Relaxed point defects in Bi14Mo5O36 (C2)

Each is one defect in a periodic cell, named by the atoms that it adds and removes. Nearby atoms may have rearranged, and its site needn't be the most stable one. Unless it was free, the lattice is the bulk crystal's, which may come from another functional.

One interstitial Al atom (AlBi28Mo10O72, charge +3), loosely relaxed in r2SCAN:
111
Lattice="1.4571 -5.6649 -8.5403 -1.4571 -5.6649 8.5403 -17.2408 -2.8325 -0.0618" pbc="T T T"
O -13.493 -7.75 -7.681
O -0.536 -6.398 -6.815
Bi -9.901 -8.418 -6.652
O -3.452 -7.914 -6.236
Bi -15.375 -8.501 -5.836
O -8.397 -7.011 -5.772
O -5.82 -6.239 -5.378
O -11.12 -7.13 -5.33
O -13.828 -7.006 -4.931
O -13.822 -9.808 -4.769
Bi -3.633 -5.811 -4.726
Bi -6.322 -8.185 -4.439
O -16.472 -7.172 -4.313
O 0.723 -7.187 -4.317
Bi -9.521 -5.669 -4.258
Bi -12.197 -8.519 -3.845
O -1.978 -7.1 -3.813
O -1.911 -4.152 -3.657
Bi -14.861 -5.703 -3.414
Bi -14.876 -11.309 -3.347
O -9.823 -8.831 -3.27
O -4.626 -7.184 -3.327
O -4.641 -4.363 -3.218
O -7.323 -7.208 -2.812
Bi -0.415 -5.689 -2.812
O -7.594 -10.147 -2.708
O -12.156 -5.075 -2.488
O -12.597 -10.503 -2.31
Bi -3.147 -8.597 -2.308
Bi -3.064 -3.032 -2.129
O -7.769 -4.72 -2.029
Bi -5.906 -5.645 -1.775
O -13.655 -7.374 -1.698
O -15.593 -9.415 -1.622
Bi -8.59 -8.501 -1.593
O -15.429 -3.766 -1.604
Bi -8.625 -2.873 -1.576
O -16.33 -6.834 -1.43
O -10.312 -6.771 -1.359
O -16.472 -12.298 -1.27
Mo -11.605 -11.298 -1.039
O -2.163 -10.624 -0.998
O -2.375 -5.057 -1.043
Mo -11.435 -5.484 -0.917
O -1.027 -2.121 -0.891
O -5.279 -9.341 -0.819
O -1.216 -7.481 -0.826
Mo -14.68 -8.282 -0.613
O -5.133 -3.452 -0.589
Mo -14.301 -2.817 -0.632
O -10.463 -10.057 -0.488
O -10.314 -4.201 -0.389
O -13.015 -3.919 -0.088
O -4.193 -0.961 -0.064
Mo -0.035 -8.502 0.041
Mo -17.124 -5.919 -0.028
O -3.907 -7.222 0.084
O -13.497 -9.262 0.32
O -6.622 -7.17 0.302
O -6.928 -1.327 0.266
O -12.223 -12.019 0.489
Mo -2.94 -11.186 0.511
O -12.216 -6.329 0.517
Mo -2.744 -5.921 0.512
Mo -5.557 -8.486 0.812
O -15.382 -7.346 0.829
Mo -5.847 -2.638 0.831
O -16.129 -10.374 0.938
O -16.235 -4.781 0.999
O -0.874 -4.077 1.108
O -0.842 -9.552 1.22
O -3.817 -9.868 1.343
O -6.785 -9.614 1.444
Bi -11.654 -8.337 1.433
O -7.04 -3.826 1.409
O -3.705 -4.847 1.474
Bi -8.546 -11.219 1.675
O -1.621 -6.634 1.721
Bi -8.538 -5.699 1.68
Bi -14.077 -11.367 2.157
Bi -14.171 -5.688 2.238
O -5.065 -7.9 2.538
O -9.952 -7.266 2.654
Bi -16.81 -8.519 2.758
O -9.741 -4.253 2.82
O -12.795 -7.337 2.924
O -12.412 -10.023 3.102
O -9.533 -9.949 3.237
O -12.555 -4.218 3.247
O -7.29 -6.148 3.266
Bi -2.304 -2.824 3.328
Bi -2.294 -8.476 3.383
O -15.152 -9.865 3.689
O -15.268 -6.933 3.722
Bi -4.939 -5.688 3.762
Bi -7 -8.303 3.909
Al -9.901 -8.388 4.004
O -17.876 -10.041 4.217
O -17.966 -7.176 4.214
Bi -10.803 -5.13 4.469
Bi -13.535 -8.589 4.576
O -3.299 -6.981 4.724
O -3.345 -4.163 4.827
O -11.175 -8.897 5.128
O -8.808 -7.727 5.238
O -6.063 -4.341 5.215
O -5.882 -7.126 5.274
Bi -1.83 -5.656 5.78
Bi -7.271 -5.559 6.532
O -12.026 -6.802 6.707
O -14.995 -7.332 6.801

One interstitial Al atom (AlBi28Mo10O72, charge +1), loosely relaxed in r2SCAN:
111
Lattice="1.4571 -5.6649 -8.5403 -1.4571 -5.6649 8.5403 -17.2408 -2.8325 -0.0618" pbc="T T T"
O -5.271 -6.831 -8.209
O -13.617 -7.651 -7.745
Bi -9.9 -8.388 -6.586
O -0.557 -6.266 -6.595
O -3.181 -7.745 -6.186
O -8.226 -7.126 -5.804
Bi -15.392 -8.555 -5.749
O -11.102 -7.143 -5.271
O -5.85 -6.05 -5.327
O -13.835 -7.025 -4.857
O -13.777 -9.879 -4.784
Bi -3.591 -5.743 -4.695
Bi -6.496 -8.002 -4.541
O -16.47 -10.047 -4.324
O -16.479 -7.211 -4.284
Bi -9.418 -5.344 -4.216
Bi -12.139 -8.559 -3.826
O -1.943 -7.06 -3.792
O -1.922 -4.169 -3.637
Bi -14.88 -11.388 -3.398
O -4.643 -7.105 -3.301
Bi -14.88 -5.701 -3.339
O -9.887 -8.994 -3.207
O -4.636 -4.348 -3.162
O -7.436 -7.036 -2.795
O -7.614 -10.068 -2.652
Bi -0.448 -5.672 -2.746
O -7.334 -4.269 -2.477
Bi -3.248 -8.728 -2.374
O -12.558 -10.558 -2.235
O -12.508 -4.916 -2.239
Bi -3.147 -2.951 -2.205
O -13.646 -7.508 -1.763
Bi -5.845 -5.769 -1.752
O -10.416 -6.666 -1.744
Bi -8.661 -8.402 -1.59
Bi -8.704 -2.744 -1.6
O -15.548 -9.507 -1.516
O -16.699 -6.502 -1.472
O -15.485 -3.795 -1.511
O -16.587 -12.258 -1.428
O -2.278 -10.643 -1.179
O -2.405 -5.004 -1.065
O -5.363 -9.183 -0.973
Mo -11.54 -11.188 -0.912
Mo -11.533 -5.569 -0.907
O -1.162 -7.369 -0.745
Mo -14.411 -8.546 -0.566
O -5.191 -3.49 -0.486
Mo -14.325 -2.877 -0.549
O -1.339 -1.779 -0.452
O -10.455 -9.908 -0.319
O -10.414 -4.364 -0.194
O -4.061 -1.158 -0.069
Mo -0.04 -8.526 0.001
O -3.793 -7.188 0.066
Mo -0.112 -2.947 0.079
O -13.136 -3.958 0.235
O -13.167 -9.551 0.264
O -6.643 -7.049 0.289
O -12.249 -6.543 0.416
O -12.093 -12.09 0.53
Mo -2.798 -11.303 0.459
Mo -2.655 -5.837 0.537
Mo -5.197 -8.462 0.745
O -15.207 -7.601 0.701
Mo -5.63 -2.457 0.886
O -16.128 -10.537 1.023
O -0.955 -9.645 1.026
O -3.858 -9.995 1.069
O -16.248 -4.93 1.096
O -0.946 -4.184 1.063
O -9.387 -7.267 1.228
Bi -8.494 -5.104 1.385
O -7.089 -9.35 1.477
Al -7.71 -7.718 1.539
O -3.689 -4.854 1.543
Bi -8.486 -11.149 1.563
Bi -11.341 -8.446 1.689
O -1.634 -6.661 1.824
O -6.86 -3.471 1.759
Bi -14.108 -11.401 2.272
Bi -14.006 -5.729 2.274
O -4.881 -8.003 2.478
Bi -16.838 -8.595 2.764
O -7.455 -6.468 2.818
O -9.724 -9.833 2.873
O -9.723 -4.295 2.888
O -12.471 -7.198 3.146
O -12.523 -10.006 3.232
O -12.532 -4.28 3.276
Bi -2.372 -2.763 3.308
Bi -2.299 -8.482 3.388
O -15.195 -7.003 3.681
Bi -5.169 -5.955 3.693
O -15.196 -9.908 3.768
O -17.914 -10.073 4.228
O -17.913 -7.217 4.205
Bi -7.746 -8.644 4.51
Bi -10.723 -5.266 4.569
Bi -13.525 -8.543 4.652
O -3.359 -4.174 4.734
O -3.415 -7.054 4.758
O -6.102 -4.46 5.135
O -6.15 -7.253 5.227
O -11.348 -9.104 5.398
O -8.972 -7.197 5.624
Bi -1.929 -5.591 5.749
Bi -7.343 -5.533 6.591
O -11.837 -6.598 6.8
O -14.941 -7.474 6.862

One interstitial Al atom (AlBi28Mo10O72, charge +2, atomic moments summing to 0.9 μB), loosely relaxed in r2SCAN:
111
Lattice="1.4571 -5.6649 -8.5403 -1.4571 -5.6649 8.5403 -17.2408 -2.8325 -0.0618" pbc="T T T"
O -5.252 -6.839 -8.183
O -13.614 -7.665 -7.722
O -0.478 -6.359 -6.721
Bi -9.924 -8.382 -6.606
O -3.152 -7.738 -6.228
Bi -15.376 -8.543 -5.772
O -8.217 -7.124 -5.845
O -11.102 -7.126 -5.279
O -5.856 -6.058 -5.301
O -13.839 -7.015 -4.872
O -13.786 -9.873 -4.787
Bi -3.596 -5.755 -4.689
Bi -6.518 -8.016 -4.52
O -16.486 -10.041 -4.326
O -16.481 -7.212 -4.286
Bi -9.437 -5.336 -4.22
Bi -12.147 -8.547 -3.835
O -1.96 -7.101 -3.785
O -1.926 -4.186 -3.644
Bi -14.873 -11.37 -3.386
O -4.647 -7.124 -3.285
Bi -14.882 -5.701 -3.343
O -9.9 -8.98 -3.213
O -4.653 -4.37 -3.166
O -7.444 -7.024 -2.793
Bi -0.417 -5.688 -2.754
O -7.612 -10.038 -2.67
O -7.34 -4.251 -2.477
Bi -3.213 -8.695 -2.397
O -12.552 -10.564 -2.26
O -12.514 -4.918 -2.261
Bi -3.124 -2.945 -2.21
O -13.65 -7.488 -1.759
Bi -5.844 -5.733 -1.78
O -10.427 -6.662 -1.745
Bi -8.691 -8.389 -1.594
Bi -8.733 -2.731 -1.598
O -15.547 -9.491 -1.531
O -16.603 -6.607 -1.453
O -15.51 -3.805 -1.513
O -16.565 -12.275 -1.38
O -2.169 -10.606 -1.07
O -2.384 -5.004 -1.047
Mo -11.543 -11.177 -0.922
O -5.309 -9.279 -0.866
Mo -11.55 -5.562 -0.915
O -1.178 -7.4 -0.75
Mo -14.419 -8.528 -0.568
Mo -14.35 -2.879 -0.553
O -1.292 -1.887 -0.616
O -5.184 -3.474 -0.488
O -10.453 -9.902 -0.326
O -10.429 -4.359 -0.201
O -4.034 -1.108 -0.127
Mo -0.033 -8.519 0.024
O -3.84 -7.186 0.014
Mo -0.077 -2.99 0.044
O -13.16 -9.54 0.231
O -13.144 -3.958 0.206
O -6.625 -7.101 0.34
O -12.258 -6.534 0.415
O -12.111 -12.081 0.51
Mo -2.823 -11.284 0.462
Mo -2.682 -5.852 0.528
O -15.18 -7.607 0.746
Mo -5.256 -8.445 0.77
Mo -5.653 -2.492 0.908
O -16.112 -10.484 1
O -0.911 -9.586 1.134
O -16.253 -4.922 1.063
O -0.935 -4.181 1.066
O -3.846 -10.025 1.214
O -9.398 -7.263 1.217
Bi -8.529 -5.098 1.383
O -3.718 -4.848 1.483
Bi -8.5 -11.163 1.594
O -7.026 -9.318 1.557
Al -7.746 -7.715 1.594
Bi -11.371 -8.438 1.681
O -1.658 -6.641 1.797
O -6.857 -3.508 1.785
Bi -14.112 -11.391 2.257
Bi -14.02 -5.722 2.263
O -4.782 -7.976 2.461
Bi -16.807 -8.57 2.764
O -7.477 -6.446 2.829
O -9.717 -9.827 2.876
O -9.749 -4.281 2.876
O -12.488 -7.188 3.14
O -12.526 -9.989 3.219
O -12.54 -4.265 3.265
Bi -2.336 -2.8 3.321
Bi -2.31 -8.487 3.396
O -15.214 -6.998 3.678
Bi -5.164 -5.932 3.733
O -15.197 -9.895 3.756
O -17.928 -10.046 4.241
O -17.918 -7.201 4.213
Bi -7.765 -8.642 4.516
Bi -10.743 -5.253 4.561
Bi -13.535 -8.534 4.652
O -3.366 -4.204 4.736
O -3.429 -7.06 4.791
O -6.159 -7.253 5.226
O -6.102 -4.457 5.161
O -11.361 -9.104 5.396
O -8.991 -7.188 5.624
Bi -1.883 -5.622 5.748
Bi -7.377 -5.564 6.569
O -14.984 -7.475 6.85
O -11.841 -6.597 6.799

One interstitial B atom (BBi28Mo10O72, charge +3), loosely relaxed in r2SCAN:
111
Lattice="1.4571 -5.6649 -8.5403 -1.4571 -5.6649 8.5403 -17.2408 -2.8325 -0.0618" pbc="T T T"
O -5.343 -6.968 -8.22
O -13.635 -7.66 -7.703
O -0.308 -6.513 -6.839
O -3.426 -7.874 -6.191
Bi -15.432 -8.567 -5.852
O -8.544 -7.431 -5.28
O -5.982 -6.185 -5.279
O -10.897 -7.296 -5.118
O -13.817 -9.982 -4.856
O -13.747 -7.111 -4.86
Bi -3.689 -5.776 -4.73
B -9.671 -7.693 -4.537
O -16.498 -7.221 -4.36
Bi -6.418 -8.198 -4.302
O 0.723 -7.25 -4.291
Bi -12.329 -8.666 -3.852
Bi -9.138 -5.012 -3.893
O -1.99 -7.057 -3.818
O -1.926 -4.188 -3.705
Bi -14.95 -11.418 -3.423
O -9.75 -8.484 -3.42
Bi -14.91 -5.724 -3.393
O -4.578 -10.003 -3.277
O -4.656 -4.336 -3.288
O -4.684 -7.112 -3.219
O -7.393 -6.95 -2.78
Bi -0.453 -5.687 -2.796
O -7.371 -9.745 -2.652
O -7.487 -4.167 -2.624
O -12.522 -10.603 -2.301
Bi -3.14 -8.602 -2.258
O -12.498 -4.968 -2.346
Bi -3.193 -2.933 -2.291
Bi -5.848 -5.504 -1.887
O -15.491 -9.506 -1.659
O -13.48 -7.588 -1.677
O -15.473 -3.784 -1.687
Bi -8.584 -8.322 -1.597
O -10.259 -6.482 -1.601
Bi -8.656 -2.53 -1.59
O -16.386 -12.438 -1.368
O -16.528 -6.668 -1.432
O -2.186 -10.539 -0.96
O -2.333 -5.006 -1.006
Mo -11.522 -11.133 -0.899
Mo -11.532 -5.474 -0.932
O -1.02 -7.594 -0.813
O -1.211 -1.881 -0.832
O -5 -9.27 -0.662
O -5.133 -3.429 -0.654
Mo -14.377 -8.636 -0.583
Mo -14.436 -2.851 -0.588
O -10.451 -9.809 -0.38
O -10.499 -4.102 -0.359
Mo -17.097 -11.451 -0.056
Mo -0.023 -2.916 -0.033
O -4.055 -1.123 -0.049
O -4.073 -6.96 0.075
O -13.18 -9.711 0.21
O -6.807 -7.257 0.244
O -13.195 -3.949 0.158
Mo -2.824 -11.326 0.528
O -12.103 -6.364 0.502
Mo -2.863 -5.741 0.55
O -12.004 -12.059 0.554
Mo -5.677 -8.486 0.822
O -15.082 -7.688 0.754
Mo -5.745 -2.643 0.839
O -15.914 -10.492 0.908
O -16.107 -4.78 0.858
O -0.705 -9.593 1.222
O -0.825 -3.965 1.152
O -6.915 -9.736 1.31
O -6.976 -3.813 1.392
O -3.705 -10.181 1.528
Bi -8.499 -5.622 1.49
O -3.764 -4.591 1.508
Bi -8.499 -11.245 1.617
Bi -11.454 -3.054 1.581
O -1.762 -6.546 1.706
Bi -11.335 -8.502 1.868
Bi -14.145 -5.782 2.167
Bi -14.066 -11.355 2.268
O -5.036 -7.968 2.407
O -9.906 -4.406 2.564
Bi -16.865 -8.574 2.705
O -9.774 -7.108 2.721
O -9.688 -9.87 2.844
O -12.57 -4.315 3.11
O -12.521 -9.88 3.241
O -12.516 -7.106 3.217
O -7.354 -6.062 3.177
Bi -2.35 -8.526 3.343
Bi -2.385 -2.829 3.314
O -15.275 -7.097 3.617
O -15.221 -9.97 3.687
Bi -5.091 -5.74 3.789
Bi -7.831 -8.035 4.085
Bi -10.899 -5.683 4.07
O -17.936 -10.078 4.195
O -0.726 -4.404 4.226
Bi -13.617 -8.567 4.665
O -3.431 -7.07 4.732
O -3.361 -4.176 4.835
O -6.134 -7.098 5.249
O -11.302 -8.743 5.298
O -8.953 -6.95 5.595
Bi -1.9 -5.692 5.736
Bi -7.324 -5.483 6.624
O -14.97 -7.449 6.925
O -11.791 -6.537 6.857

One interstitial B atom (BBi28Mo10O72, charge +1), loosely relaxed in r2SCAN:
111
Lattice="1.4571 -5.6649 -8.5403 -1.4571 -5.6649 8.5403 -17.2408 -2.8325 -0.0618" pbc="T T T"
O -13.588 -7.695 -7.702
Bi -9.337 -8.229 -7.057
O -0.386 -6.405 -6.846
O -3.437 -7.934 -6.221
Bi -15.408 -8.491 -5.874
O -6.076 -6.334 -5.39
O -13.931 -9.936 -4.889
O -8.659 -7.549 -4.947
O -10.988 -7.314 -4.885
O -13.836 -7.094 -4.886
Bi -3.843 -5.785 -4.813
O -16.494 -7.198 -4.366
Bi -6.491 -8.251 -4.272
B -9.843 -7.84 -4.313
O 0.657 -7.216 -4.297
O -2.064 -7.026 -3.865
Bi -9.201 -5.079 -3.936
Bi -12.417 -8.719 -3.763
O -1.98 -4.148 -3.811
Bi -15.005 -11.381 -3.442
Bi -14.94 -5.696 -3.393
O -4.687 -4.384 -3.294
O -9.934 -8.628 -3.192
O -4.754 -7.111 -3.245
Bi -0.497 -5.651 -2.866
O -7.39 -7.062 -2.656
O -7.471 -9.85 -2.613
O -7.504 -4.244 -2.621
Bi -3.178 -2.93 -2.362
Bi -3.196 -8.578 -2.297
O -12.348 -5.053 -2.35
O -12.727 -10.576 -2.24
Bi -5.87 -5.555 -1.864
Bi -8.638 -2.578 -1.658
O -15.636 -9.535 -1.61
O -13.637 -7.616 -1.591
Bi -8.604 -8.421 -1.471
O -16.55 -6.636 -1.474
O -16.442 -12.32 -1.393
O -10.148 -6.466 -1.411
O -2.172 -10.535 -1.024
O -2.21 -4.869 -1.006
Mo -11.665 -11.204 -0.928
O -1.098 -7.469 -0.836
Mo -11.463 -5.426 -0.85
O -1.236 -1.864 -0.809
O -5.055 -9.304 -0.708
O -5.048 -3.398 -0.71
Mo -14.319 -2.858 -0.573
O -10.582 -9.873 -0.496
Mo -14.519 -8.664 -0.51
O -10.41 -4.018 -0.364
O -3.938 -6.94 -0.183
Mo -17.131 -11.315 -0.103
Mo -0.025 -2.903 -0.044
O -4.116 -0.989 -0.012
O -13.154 -4.032 0.065
O -13.293 -9.696 0.304
O -6.824 -1.395 0.261
O -6.777 -7.445 0.422
Mo -2.838 -11.219 0.494
O -12.065 -6.365 0.54
Mo -2.783 -5.743 0.459
O -12.048 -11.977 0.669
O -16.086 -4.719 0.735
O -15.218 -7.664 0.792
Mo -5.728 -2.697 0.791
O -15.93 -10.427 0.928
Mo -5.467 -8.545 0.925
O -0.714 -9.504 1.138
O -0.781 -3.911 1.216
O -6.91 -3.926 1.282
Bi -8.563 -11.411 1.404
O -3.63 -9.929 1.428
O -3.767 -4.663 1.416
Bi -8.503 -5.715 1.454
O -1.708 -6.523 1.669
O -6.381 -9.775 1.763
Bi -11.327 -8.578 1.835
Bi -14.055 -5.722 2.231
Bi -14.07 -11.386 2.287
O -4.662 -7.697 2.329
O -9.791 -4.409 2.59
Bi -16.819 -8.523 2.705
O -9.748 -7.182 2.652
O -9.78 -10.056 2.767
O -7.315 -6.136 3.119
O -12.492 -7.184 3.166
O -12.527 -9.93 3.252
Bi -2.378 -8.441 3.284
Bi -2.425 -2.791 3.304
O -12.717 -4.515 3.512
O -15.202 -9.951 3.697
O -15.232 -7.053 3.651
Bi -5.076 -5.739 3.723
Bi -7.836 -8.084 4.023
Bi -10.886 -5.662 4.059
O -17.926 -10.034 4.205
O -0.73 -4.363 4.21
Bi -13.584 -8.564 4.661
O -3.398 -7.002 4.713
O -3.348 -4.141 4.813
O -6.098 -7.152 5.145
O -11.264 -8.749 5.21
O -6.081 -4.335 5.229
O -8.902 -7.006 5.547
Bi -1.87 -5.655 5.716
Bi -7.323 -5.503 6.597
O -16.813 -9.307 6.744
O -11.98 -6.63 6.803
O -14.805 -7.369 7.053

One interstitial B atom (BBi28Mo10O72, charge -1), loosely relaxed in r2SCAN:
111
Lattice="1.4571 -5.6649 -8.5403 -1.4571 -5.6649 8.5403 -17.2408 -2.8325 -0.0618" pbc="T T T"
O -5.432 -7.087 -8.102
O -13.6 -7.652 -7.764
Bi -9.791 -8.406 -6.603
O -0.543 -6.34 -6.465
O -3.36 -7.858 -6.211
O -8.19 -7.111 -5.823
Bi -15.311 -8.582 -5.723
O -11.107 -7.205 -5.31
O -5.841 -6.017 -5.348
O -13.807 -7.045 -4.869
O -13.711 -9.918 -4.8
Bi -6.485 -8.042 -4.655
Bi -3.618 -5.747 -4.747
O -16.422 -10.107 -4.313
O -16.438 -7.259 -4.288
Bi -9.272 -5.368 -4.084
Bi -12.065 -8.592 -3.848
O -1.95 -7.06 -3.787
O -1.885 -4.147 -3.732
Bi -14.892 -11.457 -3.394
Bi -14.908 -5.743 -3.389
O -4.662 -7.089 -3.34
O -4.562 -4.346 -3.292
O -9.855 -8.997 -3.23
O -7.4 -7.135 -2.914
O -7.52 -10.041 -2.793
Bi -0.485 -5.61 -2.755
O -7.56 -4.439 -2.681
Bi -3.125 -8.662 -2.35
O -12.425 -5.106 -2.311
Bi -3.223 -2.926 -2.349
O -12.52 -10.605 -2.209
Bi -5.874 -5.637 -1.979
O -13.872 -7.686 -1.843
Bi -8.636 -2.807 -1.672
Bi -8.582 -8.483 -1.644
O -10.205 -6.619 -1.563
O -15.529 -3.845 -1.566
O -16.447 -12.347 -1.547
O -16.787 -6.474 -1.534
O -2.253 -10.611 -1.295
O -15.766 -9.698 -1.312
O -2.345 -5.06 -1.099
Mo -11.469 -11.19 -0.902
Mo -11.456 -5.541 -0.884
O -1.243 -7.652 -0.758
O -5.085 -3.211 -0.768
Mo -14.37 -2.936 -0.57
Mo -14.567 -8.624 -0.54
O -1.117 -1.506 -0.376
O -10.433 -9.869 -0.312
O -10.448 -4.232 -0.219
Mo -17.161 -11.457 -0.14
O -5.692 -9.935 -0.134
O -4.291 -11.935 0.048
O -4.15 -6.99 0.049
Mo -17.214 -5.65 -0.001
O -6.816 -7.034 0.057
O -13.169 -4.033 0.155
O -13.313 -9.557 0.302
B -4.633 -10.63 0.381
O -12.161 -6.536 0.42
O -12.089 -12.058 0.527
Mo -2.315 -11.273 0.458
Mo -2.883 -5.778 0.476
O -15.335 -7.573 0.67
O -0.749 -9.955 0.828
Mo -5.696 -2.674 0.836
Mo -5.694 -8.142 0.937
O -16.005 -4.821 1.022
O -16.252 -10.643 1.167
O -3.728 -9.975 1.171
O -0.879 -3.858 1.17
O -3.796 -4.535 1.317
O -6.773 -3.978 1.377
Bi -8.388 -11.021 1.524
Bi -8.533 -5.625 1.497
O -7.277 -9.084 1.758
O -1.868 -6.503 1.773
Bi -11.348 -8.477 1.888
Bi -14.044 -11.433 2.26
Bi -14.015 -5.725 2.271
O -4.881 -7.834 2.515
O -9.683 -7.169 2.596
Bi -16.821 -8.601 2.74
O -9.648 -4.257 2.832
O -9.723 -9.888 2.913
O -7.302 -6.204 3.094
O -12.57 -7.251 3.207
O -12.502 -4.298 3.228
O -12.505 -10.02 3.251
Bi -2.366 -8.423 3.307
Bi -2.315 -2.751 3.285
O -15.272 -7.041 3.628
O -15.21 -9.911 3.728
Bi -7.985 -8.238 3.779
Bi -5.144 -5.774 3.752
O -17.905 -10.111 4.139
O -17.913 -7.237 4.193
Bi -10.654 -5.322 4.462
Bi -13.551 -8.614 4.676
O -3.37 -7.028 4.676
O -3.318 -4.101 4.784
O -6.063 -7.175 5.16
O -6.1 -4.4 5.319
O -11.394 -9.101 5.376
O -9.099 -7.119 5.528
Bi -1.905 -5.607 5.751
Bi -7.419 -5.774 6.452
O -14.968 -7.562 6.844
O -11.773 -6.625 6.858

One interstitial B atom (BBi28Mo10O72, atomic moments summing to 0.9 μB), loosely relaxed in r2SCAN:
111
Lattice="1.4571 -5.6649 -8.5403 -1.4571 -5.6649 8.5403 -17.2408 -2.8325 -0.0618" pbc="T T T"
O -13.571 -7.771 -7.681
Bi -9.329 -8.266 -7.117
O -0.389 -6.417 -6.838
O -3.439 -7.943 -6.221
Bi -15.41 -8.506 -5.877
O -6.082 -6.335 -5.389
O -13.936 -9.948 -4.897
O -8.674 -7.543 -4.941
O -11.021 -7.323 -4.926
O -13.844 -7.094 -4.892
Bi -3.876 -5.802 -4.821
O -16.496 -7.207 -4.368
Bi -6.542 -8.272 -4.271
B -9.873 -7.831 -4.346
O 0.651 -7.233 -4.297
O -2.072 -7.03 -3.874
Bi -9.178 -5.119 -3.851
Bi -12.427 -8.719 -3.758
O -1.978 -4.142 -3.806
Bi -14.998 -11.395 -3.45
Bi -14.927 -5.7 -3.406
O -4.684 -4.391 -3.289
O -9.98 -8.598 -3.209
O -4.759 -7.115 -3.249
Bi -0.508 -5.653 -2.868
O -7.39 -7.024 -2.676
O -7.501 -9.785 -2.64
O -7.485 -4.212 -2.613
O -12.194 -5.027 -2.459
Bi -3.195 -2.922 -2.367
Bi -3.215 -8.582 -2.306
O -12.747 -10.57 -2.249
Bi -5.872 -5.552 -1.859
O -15.617 -9.505 -1.628
O -13.606 -7.575 -1.552
Bi -8.681 -2.596 -1.601
Bi -8.703 -8.281 -1.464
O -16.572 -6.64 -1.476
O -16.437 -12.327 -1.376
O -9.905 -6.34 -1.425
O -2.162 -10.537 -1.031
O -2.22 -4.883 -1.015
Mo -11.695 -11.205 -0.928
O -1.102 -7.468 -0.838
Mo -11.436 -5.388 -0.847
O -1.25 -1.859 -0.794
O -5.071 -9.283 -0.718
O -5.05 -3.391 -0.704
Mo -14.313 -2.891 -0.579
O -10.595 -9.887 -0.513
Mo -14.499 -8.659 -0.512
O -10.251 -3.952 -0.352
O -3.933 -6.957 -0.168
Mo -17.142 -11.323 -0.099
O -13.126 -4.095 -0.016
Mo -0.04 -2.91 -0.043
O -4.117 -0.979 -0.01
O -13.286 -9.712 0.288
O -6.824 -1.374 0.274
O -6.775 -7.41 0.415
Mo -2.83 -11.224 0.487
Mo -2.774 -5.757 0.461
O -11.851 -6.392 0.593
O -12.068 -11.987 0.668
O -16.092 -4.746 0.739
O -15.208 -7.683 0.796
Mo -5.742 -2.688 0.789
O -15.931 -10.433 0.903
Mo -5.478 -8.523 0.912
O -0.718 -9.514 1.15
O -0.796 -3.932 1.205
O -6.932 -3.917 1.268
Bi -8.602 -11.396 1.435
O -3.619 -9.931 1.411
Bi -8.546 -5.699 1.435
O -3.757 -4.677 1.414
O -6.396 -9.768 1.731
O -1.697 -6.541 1.668
Bi -11.313 -8.563 1.856
Bi -14.031 -11.395 2.298
O -4.67 -7.7 2.338
Bi -14.025 -5.757 2.251
O -9.792 -4.405 2.631
Bi -16.804 -8.532 2.708
O -9.74 -7.187 2.692
O -9.774 -10.063 2.813
O -7.322 -6.137 3.1
O -12.477 -7.193 3.19
O -12.542 -9.943 3.258
Bi -2.381 -8.442 3.286
Bi -2.441 -2.792 3.299
O -12.733 -4.524 3.534
O -15.251 -7.044 3.635
O -15.213 -9.963 3.7
Bi -5.122 -5.759 3.709
Bi -7.882 -8.071 4.021
Bi -10.873 -5.656 4.102
O -17.924 -10.048 4.204
O -0.732 -4.38 4.209
Bi -13.549 -8.636 4.715
O -3.401 -7.001 4.711
O -3.349 -4.136 4.818
O -6.11 -7.152 5.148
O -11.267 -8.767 5.235
O -6.099 -4.334 5.221
O -8.931 -6.973 5.534
Bi -1.887 -5.652 5.718
Bi -7.399 -5.467 6.577
O -16.816 -9.319 6.736
O -12.031 -6.656 6.802
O -14.83 -7.364 7.065
